Relaxed crystal structures

FeGeF7 (P42/mmc), relaxed in r2SCAN+U+rVV10:
{"group": "P4_2/mmc", "cell": {"a": 6.222, "c": 7.435}, "sites": [["Fe", "2c", 0, 0.5, 0], ["Ge", "2e", 0, 0, 0.25], ["F", "2a", 0, 0, 0], ["F", "4m", 0.2821, 0.5, 0], ["F", "8o", 0, 0.2835, 0.2292]]}

FeGeF7 (Imma), relaxed in r2SCAN+U+rVV10:
{"group": "Imma", "cell": {"a": 7.22, "b": 10.594, "c": 6.121}, "sites": [["Fe", "4c", 0.25, 0.25, 0.25], ["Ge", "4a", 0, 0, 0], ["F", "4e", 0, 0.25, 0.3553], ["F", "8h", 0, -0.0263, 0.2763], ["F", "16j", 0.1817, 0.1231, 0.0345]]}

FeGeF7 (C2221), relaxed in r2SCAN+U+rVV10:
{"group": "C222_1", "cell": {"a": 4.686, "b": 19.25, "c": 4.5}, "sites": [["Fe", "4b", 0, -0.0734, 0.25], ["Ge", "4b", 0.5, 0.1517, 0.25], ["F", "4a", 0.1438, 0, 0], ["F", "8c", 0.6666, 0.0777, 0.0235], ["F", "8c", 0.1905, 0.1394, 0.0017], ["F", "8c", 0.6747, 0.2076, 0.02]]}

FeGeF7 (P21/m), relaxed in r2SCAN+U+rVV10:
{"group": "P2_1/m", "cell": {"a": 5.358, "b": 7.211, "c": 6.04, "beta": 92.05}, "sites": [["Fe", "2a", 0, 0, 0], ["Ge", "2e", 0.509, 0.25, 0.2291], ["F", "2e", -0.0045, 0.25, -0.1073], ["F", "4f", 0.2592, 0.0696, 0.2214], ["F", "4f", 0.758, 0.0692, 0.2216], ["F", "2e", 0.4975, 0.25, -0.0565], ["F", "2e", 0.5203, 0.25, 0.5106]]}

FeGeF7 (C2221), relaxed in r2SCAN+U+rVV10:
{"group": "C222_1", "cell": {"a": 4.825, "b": 19.046, "c": 4.544}, "sites": [["Ge", "4b", 0, -0.0698, 0.25], ["Fe", "4b", 0.5, -0.2875, 0.25], ["F", "4a", 0.1504, 0, 0], ["F", "8c", 0.7054, -0.0706, 0.0425], ["F", "8c", 0.1493, -0.1391, 0.0063], ["F", "8c", 0.6774, -0.2194, -0.002]]}

FeGeF7 (Pnna), relaxed in r2SCAN+U+rVV10:
{"group": "Pnna", "cell": {"a": 9.504, "b": 4.581, "c": 10.94}, "sites": [["Ge", "4a", 0, 0, 0], ["Fe", "4c", 0.25, 0, 0.3783], ["F", "4d", 0.1817, 0.25, 0.25], ["F", "8e", -0.0853, 0.2458, -0.1145], ["F", "8e", 0.1566, 0.247, 0.0043], ["F", "8e", -0.0758, 0.1951, 0.1158]]}

FeGeF7 (P21/c), relaxed in r2SCAN+U+rVV10:
{"group": "P2_1/c", "cell": {"a": 5.131, "b": 5.096, "c": 17.852, "beta": 101.18}, "sites": [["Fe", "2a", 0, 0, 0], ["Fe", "2d", 0.5, 0.5, 0], ["Ge", "4e", 0.4097, 0.2061, 0.1785], ["F", "4e", 0.2034, -0.0069, 0.1049], ["F", "4e", 0.4369, 0.4571, 0.104], ["F", "4e", 0.621, 0.4391, 0.2494], ["F", "4e", 0.6895, 0.0567, 0.1616], ["F", "4e", 0.1333, 0.3589, 0.1962], ["F", "4e", 0.2914, 0.1917, -0.0273], ["F", "4e", -0.1716, 0.3118, 0.0231]]}

FeGeF7 (P21/c), relaxed in r2SCAN+U+rVV10:
{"group": "P2_1/c", "cell": {"a": 12.082, "b": 4.865, "c": 7.18, "beta": 95.27}, "sites": [["Fe", "4e", 0.1127, 0.2509, 0.2854], ["Ge", "4e", 0.3358, 0.7592, 0.354], ["F", "4e", 0.1118, 0.3811, 0.535], ["F", "4e", -0.0258, 0.0615, 0.3091], ["F", "4e", 0.2486, 0.4604, 0.2664], ["F", "4e", 0.192, -0.0851, 0.3662], ["F", "4e", 0.3184, 0.622, 0.5979], ["F", "4e", 0.3859, 0.067, 0.4368], ["F", "4e", 0.4527, 0.5793, 0.325]]}

Fe4Ge3F24 (R-3), relaxed in r2SCAN+U+rVV10:
{"group": "R-3", "cell": {"a": 9.771, "c": 13.408}, "sites": [["Fe", "3b", 0, 0, 0.5], ["Fe", "9e", 0.5, 0, 0], ["Ge", "9d", 0.5, 0, 0.5], ["F", "18f", 0.8197, 0.0038, 0.2482], ["F", "18f", 0.3198, 0.0054, 0.2496], ["F", "18f", 0.8255, 0.5191, 0.2387], ["F", "18f", 0.3161, 0.4997, 0.2505]]}

FeGeF7 (P2/m), relaxed in r2SCAN+U+rVV10:
{"group": "P2/m", "cell": {"a": 4.824, "b": 19.043, "c": 4.545, "beta": 90.01}, "sites": [["Ge", "1a", 0, 0, 0], ["Ge", "1e", 0.5, 0.5, 0], ["Ge", "2l", 0.5, 0.3603, 0.5], ["Fe", "2k", 0, 0.1426, 0.5], ["Fe", "2j", 0.5, 0.2177, 0], ["F", "2m", 0.7062, 0, 0.7877], ["F", "2n", 0.2044, 0.5, 0.7976], ["F", "4o", 0.1496, 0.0695, 0.7582], ["F", "4o", 0.6772, 0.1495, 0.7477], ["F", "4o", 0.1773, 0.2107, 0.752], ["F", "4o", 0.6496, 0.2911, 0.7439], ["F", "4o", 0.2055, 0.3594, 0.7078], ["F", "4o", 0.6502, 0.4304, 0.7482]]}
